Relaxed structures from a DFT study of I on N's site in free-standing monolayer h-BN

They can include metastable forms and reference structures, such as a clean host or a free molecule. Learned potentials proposed many of the starting structures, and made any amorphous part.

A slab (B81IN80, charge +2), relaxed in r2SCAN+rVV10:
162
Lattice="22.4948 0 0 -11.2474 19.4811 0 0 0 16" pbc="T T F"
I 0.003 1.445 6.64
B 1.53 2.326 8.217
B 20.966 2.327 8.213
B 11.249 19.16 8.21
N 2.552 1.441 8.493
N 19.945 1.441 8.487
N -1.273 3.654 8.49
N 1.274 3.653 8.493
N -9.969 18.717 8.488
N 9.971 18.717 8.485
B 0.001 4.381 8.566
B -8.702 19.455 8.566
B 8.704 19.455 8.559
B 3.812 2.182 8.805
B 18.684 2.182 8.795
B 2.546 4.375 8.804
B 19.95 4.375 8.797
N 0 5.776 8.798
B 9.982 17.254 8.79
B 12.514 17.254 8.794
N -7.495 18.758 8.799
N 7.496 18.758 8.789
N 17.483 1.444 8.939
N 3.761 3.614 8.888
N 18.735 3.614 8.879
N -2.506 5.783 8.942
N 2.507 5.783 8.947
B -1.257 6.513 8.924
B 1.258 6.513 8.926
N -8.742 16.584 8.939
N 8.742 16.583 8.931
N 11.248 16.582 8.872
B -7.486 17.3 8.923
B 7.486 17.3 8.913
B -6.228 19.479 8.93
B 6.229 19.478 8.917
N 5.012 1.444 8.951
N -1.25 7.935 9.038
N 1.251 7.935 9.039
B 11.248 15.126 9.047
N -6.25 16.595 9.038
N 6.251 16.595 9.025
N -5 18.761 9.045
N 5 18.761 9.03
B 7.506 0.001 9.129
B 14.989 0.001 9.115
N 14.994 1.444 9.146
B 6.27 2.171 9.094
B 16.225 2.171 9.08
N 6.251 3.609 9.142
N 16.244 3.609 9.129
B 5.021 4.342 9.068
B 17.474 4.342 9.057
N 5.002 5.774 9.138
N 17.493 5.774 9.129
B 3.766 6.508 9.088
B 18.73 6.509 9.082
N -3.751 7.938 9.146
B -2.504 8.664 9.119
B 0 8.666 9.067
B 2.505 8.664 9.12
N 0 10.098 9.129
N -7.498 14.427 9.141
N 7.499 14.427 9.131
N 9.998 14.427 9.115
N 12.497 14.427 9.118
B -6.246 15.144 9.117
B 3.748 15.15 9.146
B 6.246 15.144 9.105
B 8.743 15.13 9.068
B 13.752 15.13 9.075
N -3.751 16.596 9.133
N 3.752 16.596 9.119
B -4.992 17.313 9.07
B 4.992 17.313 9.056
B 10 0.001 9.212
B 12.495 0.001 9.206
N 7.501 1.444 9.159
N 9.998 1.444 9.246
N 12.497 1.444 9.24
B 8.755 2.168 9.232
B 13.74 2.168 9.222
B 7.508 4.334 9.239
B 14.987 4.334 9.227
B 6.258 6.499 9.234
B 16.237 6.499 9.225
N 3.752 7.938 9.15
B 5.006 8.663 9.22
B 17.49 8.663 9.217
N -5 10.101 9.232
N -2.5 10.099 9.164
N 2.5 10.099 9.163
N 5 10.101 9.231
B -3.751 10.824 9.202
B -1.251 10.825 9.157
B 1.251 10.825 9.155
B 3.752 10.824 9.199
N -6.249 12.265 9.229
N -3.75 12.265 9.202
N -1.25 12.264 9.177
N 1.25 12.264 9.174
N 3.75 12.265 9.194
N 6.25 12.265 9.222
N 8.749 12.265 9.243
N 13.746 12.265 9.247
B -4.999 12.985 9.201
B -2.5 12.987 9.187
B 0 12.988 9.177
B 2.5 12.987 9.18
B 5 12.985 9.192
B 7.498 12.979 9.204
B 9.998 12.976 9.21
B 12.497 12.976 9.213
B 14.997 12.979 9.211
N -5.001 14.431 9.163
N -2.501 14.431 9.178
N 0 14.43 9.179
N 2.501 14.431 9.169
N 5.001 14.431 9.151
B -3.748 15.15 9.158
B -1.249 15.152 9.179
B 1.25 15.152 9.174
N -1.251 16.596 9.179
N 1.251 16.596 9.174
B -2.497 17.316 9.162
B 0 17.317 9.188
B 2.497 17.316 9.151
N -2.501 18.761 9.172
N 0 18.761 9.207
N 2.501 18.761 9.161
B 11.248 2.167 9.27
N 8.748 3.608 9.273
N 11.248 3.608 9.309
N 13.747 3.608 9.263
B 10 4.332 9.315
B 12.495 4.332 9.31
N 7.499 5.772 9.277
N 9.998 5.772 9.344
N 12.497 5.772 9.339
N 14.996 5.772 9.266
B 8.752 6.496 9.326
B 13.743 6.496 9.319
N 6.25 7.936 9.262
N 8.748 7.937 9.336
N 13.747 7.936 9.331
N 16.246 7.936 9.256
B 7.502 8.659 9.303
B 9.999 8.657 9.347
B 12.496 8.657 9.345
B 14.993 8.659 9.299
N 7.499 10.101 9.291
N 9.998 10.101 9.325
N 12.497 10.101 9.324
N 14.996 10.101 9.291
B 6.251 10.821 9.253
B 8.749 10.819 9.292
B 11.248 10.818 9.306
B 13.746 10.819 9.293
B 16.244 10.821 9.256
N 11.248 12.265 9.251
B 11.248 6.495 9.354
N 11.248 7.937 9.36

A slab (B81IN80), relaxed in r2SCAN+rVV10:
162
Lattice="22.4948 0 0 -11.2474 19.4811 0 0 0 16" pbc="T T F"
I 0.474 1.716 6.532
B 1.414 2.259 8.498
N 2.523 1.468 8.938
N 1.283 3.615 8.938
B 3.771 2.183 9.114
N 3.774 3.622 9.116
B 2.526 4.338 9.114
B 2.469 0.052 9.186
B 0.03 4.277 9.185
B 5.019 4.34 9.232
B 4.984 0.017 9.293
N 5.003 1.458 9.257
B 6.256 2.175 9.302
N 6.263 3.617 9.289
B 7.512 4.337 9.342
N 0.017 5.726 9.293
N 2.514 5.769 9.256
N 5.014 5.78 9.288
B 1.257 6.472 9.291
B 3.762 6.495 9.3
B 6.262 6.501 9.341
N 1.254 7.917 9.348
N -7.53 18.797 9.294
N -5.014 18.773 9.35
B 7.49 0.007 9.368
B 9.991 0.001 9.414
B 22.379 0.155 9.404
N 7.5 1.45 9.355
N 9.999 1.445 9.409
N 12.498 1.442 9.44
N 20.003 1.407 9.447
B 21.322 1.986 9.405
B 18.758 2.141 9.444
B 8.752 2.17 9.381
B 11.25 2.166 9.424
B 13.75 2.162 9.447
N -1.17 3.473 9.355
N 8.758 3.613 9.377
N 11.256 3.61 9.423
N 13.758 3.605 9.445
N 18.777 3.575 9.436
B -2.44 4.244 9.399
B 10.008 4.334 9.403
B 12.508 4.33 9.434
B 15.012 4.323 9.447
B 17.522 4.307 9.441
N -2.463 5.706 9.394
N 17.518 5.749 9.435
N 7.512 5.78 9.355
N 10.01 5.778 9.406
N 12.51 5.774 9.434
N 15.012 5.766 9.444
B -3.717 6.451 9.418
B -1.229 6.452 9.366
B 8.761 6.501 9.39
B 11.26 6.499 9.424
B 13.762 6.493 9.44
B 16.266 6.481 9.439
N -3.732 7.904 9.421
N -1.24 7.903 9.392
N 3.756 7.935 9.353
N 6.258 7.943 9.376
N 8.759 7.944 9.406
N 11.259 7.943 9.429
N 13.759 7.938 9.44
N 16.26 7.926 9.437
B -4.983 8.641 9.43
B -2.488 8.633 9.412
B 0.003 8.637 9.38
B 2.501 8.647 9.366
B 5.005 8.659 9.379
B 7.508 8.665 9.402
B 10.009 8.667 9.423
B 12.509 8.665 9.437
B 15.009 8.657 9.439
N -4.994 10.091 9.431
N -2.498 10.083 9.419
N -0.002 10.084 9.403
N 2.498 10.091 9.397
N 5.001 10.101 9.406
N 7.505 10.108 9.421
N 10.006 10.111 9.433
N 12.504 10.111 9.439
N 15.002 10.104 9.438
B -6.244 10.825 9.434
B -3.747 10.814 9.426
B -1.251 10.809 9.416
B 1.246 10.811 9.407
B 3.747 10.816 9.411
B 6.251 10.824 9.422
B 8.754 10.832 9.433
B 11.254 10.836 9.439
B 13.753 10.834 9.439
N -6.255 12.275 9.431
N -3.756 12.262 9.427
N -1.257 12.256 9.424
N 1.242 12.255 9.423
N 3.744 12.259 9.43
N 6.248 12.267 9.438
N 8.751 12.276 9.443
N 11.25 12.282 9.443
N 13.745 12.283 9.437
B -7.505 13.01 9.43
B -5.005 12.994 9.426
B -2.507 12.983 9.425
B -0.008 12.979 9.426
B 2.492 12.979 9.432
B 4.993 12.982 9.44
B 7.497 12.991 9.446
B 10 13.004 9.445
B 12.496 13.011 9.439
N -5.014 14.441 9.42
N -2.512 14.429 9.424
N -0.011 14.424 9.432
N 2.489 14.422 9.442
N -7.518 14.462 9.422
N 9.997 14.45 9.449
N 12.488 14.461 9.435
B -1.261 15.149 9.427
B 1.238 15.145 9.439
B -8.769 15.201 9.418
B -6.265 15.174 9.413
B -3.762 15.157 9.417
B 11.242 15.185 9.44
N -6.273 16.621 9.393
N -3.765 16.602 9.404
N -1.262 16.594 9.425
N 1.238 16.59 9.443
N 11.235 16.638 9.435
N -8.787 16.659 9.395
B -5.015 17.33 9.382
B -2.512 17.319 9.409
B -0.011 17.314 9.433
B 9.983 17.339 9.443
B -10.041 17.41 9.399
B -7.524 17.355 9.367
N -2.509 18.763 9.399
N -0.009 18.758 9.432
N 9.971 18.784 9.446
N -10.074 18.895 9.354
B 1.242 19.479 9.442
N 14.997 1.438 9.456
N 17.499 1.43 9.458
B 16.251 2.155 9.455
N 16.263 3.597 9.45
N 4.989 14.424 9.451
N 7.494 14.434 9.454
B 3.738 15.144 9.45
B 6.238 15.145 9.457
B 8.742 15.161 9.453
N 3.736 16.587 9.457
N 6.233 16.586 9.464
N 8.738 16.604 9.456
B 2.487 17.311 9.451
B 4.984 17.308 9.462
B 7.479 17.305 9.463
N 7.47 18.743 9.468
N 2.489 18.755 9.452
N 4.983 18.751 9.464
B 3.738 19.475 9.458
B 6.229 19.471 9.464
B 8.706 19.456 9.458

A slab (B81IN80, charge +1, net moment 1 μB), relaxed in r2SCAN+rVV10:
162
Lattice="22.4948 0 0 -11.2474 19.4811 0 0 0 16" pbc="T T F"
I 0.103 1.496 6.699
B 1.428 2.265 8.404
N 2.525 1.452 8.759
N 1.272 3.624 8.75
B 2.513 0.015 8.947
B 0.02 4.333 8.931
B 3.784 2.181 8.962
B 21.156 2.171 9.012
N -1.217 3.573 9.044
N 3.766 3.617 8.987
B 2.531 4.35 8.953
N 0.009 5.757 9.048
B 11.209 19.4 9.024
B 5.006 0.007 9.103
N 19.983 1.421 9.108
N 5.005 1.45 9.087
B 5.019 4.341 9.102
B 19.998 4.32 9.137
N 2.509 5.774 9.071
N 5.008 5.777 9.149
B -1.243 6.487 9.135
B 1.259 6.496 9.081
B 3.763 6.501 9.137
N 1.253 7.93 9.147
N -10.011 18.805 9.06
N -7.507 18.775 9.07
N 9.973 18.76 9.116
B 8.71 19.459 9.141
B 7.5 0.004 9.205
N 7.501 1.447 9.202
N 17.49 1.438 9.215
B 6.262 2.173 9.153
B 8.753 2.169 9.234
B 16.235 2.165 9.243
B 18.719 2.164 9.171
N 6.257 3.613 9.156
N 8.753 3.611 9.24
N 16.25 3.605 9.248
N 18.755 3.598 9.179
B 7.51 4.336 9.21
B 17.494 4.329 9.224
N -2.487 5.753 9.161
N 7.505 5.776 9.225
N 17.503 5.766 9.237
B -3.745 6.486 9.213
B 6.26 6.5 9.204
N -3.744 7.926 9.235
N -1.245 7.923 9.183
N 3.754 7.937 9.183
N 6.254 7.939 9.229
B -2.497 8.652 9.223
B 0.003 8.655 9.181
B 2.504 8.658 9.183
B 5.006 8.661 9.219
N -2.499 10.094 9.245
N 0 10.094 9.218
N 2.5 10.097 9.218
N 5.001 10.101 9.241
B -1.25 10.819 9.241
B 1.249 10.819 9.228
B 3.75 10.821 9.238
N 1.247 12.261 9.249
B -8.752 15.159 9.233
B -6.252 15.157 9.243
B 11.246 15.15 9.239
N -8.759 16.615 9.183
N -6.258 16.606 9.207
N -3.756 16.599 9.239
N 6.241 16.59 9.247
N 8.74 16.592 9.222
N 11.243 16.607 9.195
B -7.501 17.326 9.159
B -5.001 17.321 9.205
B -2.503 17.318 9.247
B 7.483 17.302 9.222
B 9.984 17.294 9.182
B 12.49 17.323 9.155
N -5.003 18.766 9.172
N -2.503 18.762 9.239
N 4.991 18.756 9.246
N 7.483 18.751 9.196
B 6.228 19.475 9.219
B 9.996 0.002 9.255
B 12.492 0 9.271
B 14.986 -0.002 9.259
N 9.998 1.445 9.256
N 12.496 1.444 9.274
N 14.993 1.442 9.261
B 11.248 2.167 9.27
B 13.742 2.166 9.272
N 11.251 3.61 9.276
N 13.749 3.608 9.278
B 10.003 4.333 9.265
B 12.499 4.332 9.283
B 14.996 4.331 9.27
N 10.003 5.775 9.273
N 12.502 5.774 9.291
N 15.001 5.771 9.279
B 8.756 6.498 9.258
B 11.252 6.497 9.288
B 13.749 6.496 9.291
B 16.248 6.493 9.267
N 8.753 7.94 9.27
N 11.252 7.939 9.295
N 13.751 7.938 9.298
N 16.251 7.934 9.278
B -4.996 8.655 9.265
B 7.505 8.661 9.258
B 10.003 8.661 9.287
B 12.501 8.66 9.3
B 14.999 8.659 9.293
N -4.997 10.098 9.276
N 7.502 10.103 9.269
N 10.001 10.104 9.291
N 12.5 10.104 9.301
N 14.998 10.102 9.296
B -6.248 10.823 9.287
B -3.749 10.82 9.266
B 6.251 10.822 9.26
B 8.751 10.823 9.281
B 11.25 10.824 9.295
B 13.749 10.825 9.298
N -6.251 12.269 9.283
N -3.752 12.264 9.272
N -1.253 12.261 9.257
N 3.747 12.262 9.254
N 6.248 12.265 9.266
N 8.75 12.268 9.279
N 11.249 12.27 9.287
N 13.746 12.271 9.288
B -7.5 12.991 9.278
B -5.001 12.989 9.274
B -2.502 12.986 9.266
B -0.003 12.984 9.257
B 2.496 12.983 9.256
B 4.996 12.983 9.262
B 7.497 12.983 9.271
B 9.999 12.986 9.277
B 12.498 12.989 9.279
N -7.505 14.441 9.254
N -5.005 14.435 9.261
N -2.505 14.43 9.265
N -0.005 14.428 9.265
N 2.495 14.427 9.264
N 4.995 14.427 9.264
N 7.496 14.428 9.263
N 9.998 14.435 9.258
N 12.495 14.439 9.254
B 1.245 15.149 9.267
B 3.743 15.147 9.264
B 6.242 15.143 9.259
B 8.743 15.142 9.25
B -3.753 15.153 9.256
B -1.254 15.151 9.265
N -1.255 16.595 9.262
N 1.245 16.593 9.27
N 3.743 16.592 9.264
B -0.005 17.316 9.267
B 2.492 17.314 9.268
B 4.988 17.31 9.252
N -0.004 18.76 9.267
N 2.494 18.758 9.269

A slab (B81IN80, charge +1, net moment 1 μB), relaxed in r2SCAN+rVV10:
162
Lattice="22.4948 0 0 -11.2474 19.4811 0 0 0 16" pbc="T T F"
N 8.749 7.938 6.75
N 11.248 7.938 6.741
N 13.746 7.938 6.749
B 9.999 8.66 6.737
B 12.497 8.66 6.737
N 7.499 10.102 6.738
N 9.998 10.103 6.725
N 12.497 10.103 6.726
N 14.996 10.102 6.738
B -6.249 10.822 6.744
B 6.25 10.822 6.743
B 8.749 10.823 6.728
B 11.248 10.823 6.722
B 13.746 10.823 6.728
N -6.249 12.266 6.74
N 6.25 12.266 6.738
N 8.749 12.268 6.726
N 11.248 12.269 6.721
N 13.746 12.268 6.727
B -7.498 12.986 6.738
B -4.999 12.986 6.749
B 4.999 12.986 6.747
B 7.499 12.986 6.736
B 9.998 12.986 6.727
B 12.497 12.986 6.727
N 7.5 14.433 6.75
N 9.999 14.435 6.741
N 12.497 14.435 6.742
B 7.504 0.001 6.819
B 10 0.001 6.788
B 12.496 0.001 6.787
B 14.991 0.001 6.816
N 7.5 1.444 6.824
N 9.998 1.444 6.79
N 12.497 1.444 6.789
N 14.995 1.444 6.821
B 8.753 2.167 6.802
B 11.248 2.167 6.785
B 13.743 2.167 6.8
N 8.749 3.609 6.795
N 11.248 3.609 6.779
N 13.746 3.609 6.793
N 16.244 3.609 6.849
B 7.504 4.333 6.811
B 10 4.332 6.779
B 12.495 4.332 6.778
B 14.991 4.333 6.809
N 5 5.771 6.844
N 7.499 5.773 6.792
N 9.998 5.774 6.766
N 12.497 5.774 6.765
N 14.996 5.773 6.791
N 17.495 5.771 6.843
B 6.254 6.496 6.801
B 8.751 6.496 6.767
B 11.248 6.496 6.756
B 13.744 6.496 6.766
B 16.241 6.497 6.8
N -3.749 7.933 6.811
N 1.25 7.93 6.85
N 3.75 7.933 6.811
N 6.249 7.936 6.775
N 16.246 7.936 6.774
B -5.001 8.659 6.78
B -2.501 8.658 6.813
B 0 8.657 6.832
B 2.502 8.657 6.812
B 5.002 8.659 6.78
B 7.501 8.659 6.752
B 14.995 8.659 6.752
N -4.999 10.1 6.759
N -2.499 10.097 6.782
N 0 10.096 6.794
N 2.5 10.097 6.781
N 5 10.1 6.759
B -3.75 10.821 6.764
B -1.25 10.821 6.779
B 1.25 10.821 6.779
B 3.75 10.821 6.763
N -3.749 12.264 6.754
N -1.25 12.263 6.764
N 1.25 12.263 6.763
N 3.75 12.264 6.752
B -2.499 12.986 6.758
B 0 12.985 6.761
B 2.5 12.986 6.756
N -7.499 14.433 6.752
N -5 14.431 6.757
N -2.5 14.429 6.76
N 0 14.429 6.76
N 2.5 14.429 6.757
N 5 14.431 6.754
B -8.747 15.148 6.762
B -6.247 15.15 6.766
B 6.248 15.15 6.763
B 8.747 15.148 6.76
B 11.248 15.148 6.752
B -3.748 15.15 6.765
B -1.249 15.151 6.763
B 1.25 15.151 6.762
B 3.749 15.15 6.763
N -8.748 16.6 6.801
N -6.249 16.597 6.795
N -3.749 16.595 6.783
N -1.25 16.595 6.771
N 1.25 16.595 6.77
N 3.75 16.595 6.78
N 6.25 16.597 6.792
N 8.749 16.601 6.8
N 11.248 16.604 6.782
B -9.993 17.305 6.815
B -7.492 17.313 6.827
B -4.995 17.315 6.806
B -2.497 17.316 6.783
B 0 17.316 6.774
B 2.498 17.316 6.781
B 4.996 17.315 6.803
B 7.493 17.313 6.826
B 9.994 17.306 6.815
N -4.997 18.76 6.838
N -2.499 18.76 6.795
N 0 18.76 6.781
N 2.5 18.76 6.792
N 4.998 18.761 6.835
B 5.011 -0.001 6.889
B 17.485 -0.001 6.887
N 5.003 1.443 6.907
N 17.492 1.443 6.905
B 6.259 2.168 6.858
B 16.236 2.168 6.855
N 6.251 3.609 6.851
B 5.01 4.334 6.886
B 17.485 4.334 6.885
N -2.499 5.768 6.914
N 2.499 5.767 6.914
B -1.252 6.496 6.916
B 1.253 6.496 6.916
B 3.755 6.496 6.853
B 18.74 6.496 6.852
N -1.249 7.93 6.85
N -9.991 18.776 6.877
N -7.496 18.762 6.902
N 7.497 18.762 6.901
N 9.992 18.777 6.877
B 11.249 19.405 6.87
B 3.777 2.171 7.002
B 18.718 2.171 7.003
N 3.753 3.607 6.975
N 18.742 3.607 6.975
B 2.517 4.34 7.001
B 19.978 4.34 7.003
N 0 5.765 6.983
B -8.727 19.474 6.986
B 8.728 19.475 6.987
B 0 4.345 7.125
N 2.515 1.433 7.158
N 19.98 1.433 7.161
N -1.25 3.61 7.172
N 1.249 3.608 7.167
B 1.387 2.229 7.413
B 21.106 2.231 7.422
I -0.001 1.579 9.279

A slab (B81IN80, charge +2), relaxed in HSE06:
162
Lattice="22.4557 0 0 -11.2278 19.4472 0 0 0 16" pbc="T T F"
I -0.004 1.434 6.673
B 1.528 2.322 8.213
B 20.926 2.322 8.22
B 11.227 19.12 8.224
N 2.548 1.437 8.49
N 19.907 1.438 8.5
N -1.273 3.649 8.492
N 1.272 3.648 8.487
N -9.952 18.68 8.501
N 9.951 18.68 8.505
B 0 4.374 8.567
B -8.688 19.42 8.573
B 8.687 19.42 8.582
B 3.805 2.177 8.793
B 18.65 2.177 8.808
B 2.541 4.368 8.792
B 19.915 4.368 8.803
N 0 5.765 8.803
B 9.963 17.224 8.819
B 12.492 17.224 8.815
N -7.483 18.725 8.809
N 7.483 18.725 8.82
N 5.004 1.441 8.94
N 3.754 3.608 8.869
N 18.702 3.608 8.886
N 2.503 5.774 8.939
B -1.255 6.501 8.936
B 1.255 6.501 8.93
N 11.228 16.553 8.9
B -7.473 17.27 8.945
B -6.217 19.444 8.932
B 6.218 19.445 8.946
N 17.452 1.441 8.957
B 5.013 4.335 9.04
N -2.502 5.773 8.951
N -8.727 16.554 8.964
N 8.727 16.554 8.969
B 7.473 17.27 8.953
B 7.493 0.002 9.13
B 14.963 0.002 9.144
N 7.488 1.442 9.141
B 6.26 2.168 9.071
B 16.197 2.168 9.09
N 6.242 3.604 9.108
N 16.215 3.603 9.128
B 17.444 4.335 9.059
N 4.994 5.764 9.111
N 17.463 5.764 9.13
B 3.759 6.498 9.075
B 18.697 6.498 9.09
N -1.248 7.921 9.059
N 1.248 7.921 9.054
N 3.746 7.924 9.148
B -2.5 8.649 9.144
B 2.5 8.649 9.135
B 0 8.651 9.092
N 9.981 14.402 9.148
N 12.475 14.402 9.147
B 8.728 15.104 9.107
B 11.228 15.101 9.077
B 13.728 15.104 9.105
N -6.24 16.567 9.066
N 6.24 16.567 9.075
B -4.984 17.283 9.095
B 4.984 17.283 9.105
N -4.992 18.729 9.054
N 4.992 18.729 9.067
B 9.982 0.002 9.22
B 12.474 0.002 9.225
N 9.981 1.442 9.231
N 12.475 1.442 9.238
N 14.968 1.442 9.157
B 8.74 2.165 9.206
B 13.716 2.165 9.218
N 8.734 3.603 9.23
N 13.722 3.603 9.244
B 7.496 4.327 9.196
B 14.961 4.327 9.214
N 7.487 5.763 9.232
N 14.97 5.763 9.25
B 6.248 6.488 9.201
B 16.209 6.488 9.22
N -3.745 7.924 9.162
N 6.239 7.923 9.241
B 4.997 8.648 9.218
B 17.459 8.648 9.232
N -2.495 10.081 9.201
N 0 10.08 9.168
N 2.496 10.081 9.194
N 4.992 10.083 9.247
B -3.745 10.805 9.239
B -1.248 10.806 9.202
B 1.249 10.806 9.199
B 3.745 10.805 9.233
N -3.744 12.244 9.248
N -1.248 12.243 9.233
N 1.248 12.243 9.231
N 3.744 12.244 9.245
B -4.99 12.963 9.243
B -2.495 12.965 9.24
B 0 12.965 9.237
B 2.496 12.965 9.239
B 4.991 12.962 9.241
B 7.485 12.957 9.24
B 9.98 12.954 9.236
B 12.476 12.954 9.236
B 14.971 12.957 9.241
N -7.485 14.403 9.174
N -4.992 14.406 9.206
N -2.497 14.406 9.233
N 0 14.405 9.243
N 2.497 14.406 9.235
N 4.993 14.406 9.209
N 7.485 14.403 9.176
B -6.235 15.119 9.152
B -3.741 15.124 9.204
B -1.247 15.126 9.235
B 1.247 15.126 9.237
B 3.742 15.124 9.208
B 6.235 15.119 9.157
N -3.745 16.568 9.168
N -1.249 16.567 9.226
N 1.249 16.567 9.229
N 3.746 16.568 9.176
B -2.493 17.287 9.195
B 0 17.287 9.231
B 2.493 17.287 9.202
N -2.497 18.729 9.186
N 0 18.728 9.231
N 2.497 18.729 9.196
B 11.228 2.164 9.252
N 11.228 3.603 9.273
B 9.983 4.325 9.271
B 12.473 4.325 9.278
N 9.981 5.763 9.295
N 12.475 5.763 9.302
B 8.737 6.485 9.282
B 11.228 6.484 9.313
B 13.719 6.485 9.294
N 8.734 7.923 9.302
N 11.228 7.923 9.327
N 13.723 7.923 9.313
N 16.217 7.923 9.257
B 7.49 8.644 9.284
B 9.982 8.643 9.321
B 12.474 8.643 9.326
B 14.967 8.644 9.297
N -4.991 10.083 9.258
N 7.486 10.083 9.292
N 9.981 10.083 9.317
N 12.475 10.084 9.321
N 14.97 10.083 9.302
B 6.24 10.803 9.271
B 8.734 10.8 9.298
B 11.228 10.799 9.309
B 13.722 10.8 9.303
B 16.216 10.803 9.279
N -6.238 12.244 9.262
N 6.239 12.244 9.259
N 8.734 12.244 9.267
N 11.228 12.244 9.269
N 13.723 12.244 9.269

A slab (B81IN80, charge +1, net moment 1 μB), relaxed in HSE06:
162
Lattice="22.4557 0 0 -11.2278 19.4472 0 0 0 16" pbc="T T F"
B 7.498 -0.001 6.74
N 7.49 1.44 6.733
B 6.25 2.161 6.734
B 8.739 2.163 6.738
N 6.235 3.599 6.725
N 8.731 3.602 6.729
B 4.993 4.321 6.738
B 7.487 4.323 6.719
B 9.979 4.325 6.74
N 4.984 5.755 6.724
N 7.482 5.762 6.71
N 9.977 5.764 6.732
B 3.739 6.474 6.743
B 6.237 6.482 6.709
B 8.731 6.485 6.716
B 11.224 6.486 6.745
N 3.738 7.912 6.725
N 6.234 7.92 6.704
N 8.73 7.925 6.712
N 11.224 7.926 6.737
B 2.493 8.637 6.739
B 4.988 8.64 6.71
B 7.484 8.644 6.707
B 9.978 8.646 6.723
B 12.471 8.647 6.746
N 2.496 10.076 6.729
N 4.99 10.08 6.712
N 7.484 10.086 6.712
N 9.978 10.088 6.724
N 12.473 10.087 6.739
N 14.968 10.086 6.749
B -6.239 10.803 6.747
B 1.25 10.8 6.74
B 3.744 10.802 6.724
B 6.238 10.805 6.717
B 8.732 10.807 6.723
B 11.226 10.806 6.733
B 13.721 10.805 6.741
N -6.236 12.244 6.738
N -3.739 12.241 6.741
N -1.243 12.24 6.745
N 1.252 12.24 6.742
N 3.747 12.243 6.737
N 6.242 12.248 6.735
N 11.227 12.25 6.74
N 13.722 12.247 6.739
N 8.734 12.251 6.738
B -7.483 12.96 6.738
B -4.986 12.96 6.737
B -2.49 12.961 6.743
B 0.005 12.962 6.747
B 2.499 12.964 6.748
B 4.994 12.967 6.748
B 9.981 12.968 6.749
B 12.476 12.964 6.744
N -7.481 14.404 6.74
N -4.985 14.402 6.736
N -2.489 14.402 6.744
B -6.229 15.117 6.739
B -3.735 15.121 6.74
N -6.229 16.561 6.745
N -3.735 16.563 6.742
B -4.978 17.28 6.742
B -2.486 17.284 6.75
N -4.98 18.724 6.742
N -2.488 18.726 6.748
B 9.987 0.001 6.761
B 12.478 0.002 6.802
N 4.998 1.436 6.755
N 9.983 1.441 6.756
N 12.476 1.443 6.799
B 3.77 2.16 6.794
B 11.229 2.164 6.773
B 13.718 2.166 6.823
N 3.734 3.591 6.779
N 11.226 3.604 6.764
N 13.718 3.605 6.812
B 2.492 4.31 6.822
B 12.47 4.326 6.781
B 14.96 4.329 6.834
N 2.483 5.741 6.792
N 12.471 5.766 6.769
N 14.964 5.767 6.811
B 1.242 6.474 6.82
B 13.716 6.488 6.78
B 16.207 6.489 6.818
N -3.746 7.923 6.804
N -1.249 7.915 6.817
N 1.244 7.909 6.773
N 13.718 7.927 6.763
N 16.213 7.926 6.785
B -2.498 8.643 6.793
B -0.001 8.639 6.781
B 14.965 8.647 6.765
B 17.46 8.646 6.78
N -4.991 10.083 6.756
N -2.494 10.079 6.761
N 0.002 10.076 6.754
B -3.742 10.802 6.751
B -1.246 10.801 6.753
B 7.488 12.97 6.75
N 0.006 14.403 6.756
N 2.502 14.405 6.768
N 4.998 14.411 6.777
N 7.494 14.417 6.782
N 9.984 14.416 6.775
N 12.477 14.411 6.757
B -8.726 15.116 6.755
B -1.241 15.123 6.753
B 1.253 15.125 6.771
B 3.748 15.128 6.788
B 6.243 15.132 6.8
B 8.739 15.135 6.801
B 11.231 15.126 6.782
N -8.724 16.564 6.775
N -1.241 16.564 6.76
N 1.254 16.566 6.787
N 3.751 16.57 6.819
N 6.249 16.578 6.845
N 11.234 16.58 6.822
B -9.965 17.265 6.823
B -7.468 17.272 6.767
B 0.006 17.286 6.776
B 2.5 17.288 6.812
N -7.468 18.718 6.783
N 0.005 18.727 6.78
N 2.5 18.73 6.825
B -8.693 19.426 6.842
B -6.216 19.441 6.758
B 14.97 0.005 6.859
B 17.461 0.008 6.95
N 2.509 1.419 6.864
N 14.969 1.445 6.859
B 16.206 2.17 6.898
N 1.215 3.564 6.926
N 16.21 3.608 6.885
B 17.447 4.334 6.922
N -0.008 5.746 6.914
N -2.503 5.765 6.914
N 17.457 5.767 6.864
B -1.255 6.484 6.888
B 18.7 6.49 6.856
N 8.746 16.589 6.854
B 4.994 17.291 6.853
B 7.49 17.297 6.887
B 9.99 17.297 6.872
N -9.953 18.728 6.883
N 4.996 18.734 6.89
N 17.46 1.449 6.96
B 1.337 2.164 6.965
N 18.698 3.612 7.03
B -0.019 4.324 7.044
B 19.931 4.344 7.045
N 7.497 18.744 6.976
N 9.998 18.776 6.966
B -11.184 19.372 6.989
B 19.951 0.019 7.087
B 18.681 2.179 7.069
N -1.267 3.621 7.246
N 19.937 1.454 7.269
B 21.037 2.268 7.611
I -0.088 1.513 9.296
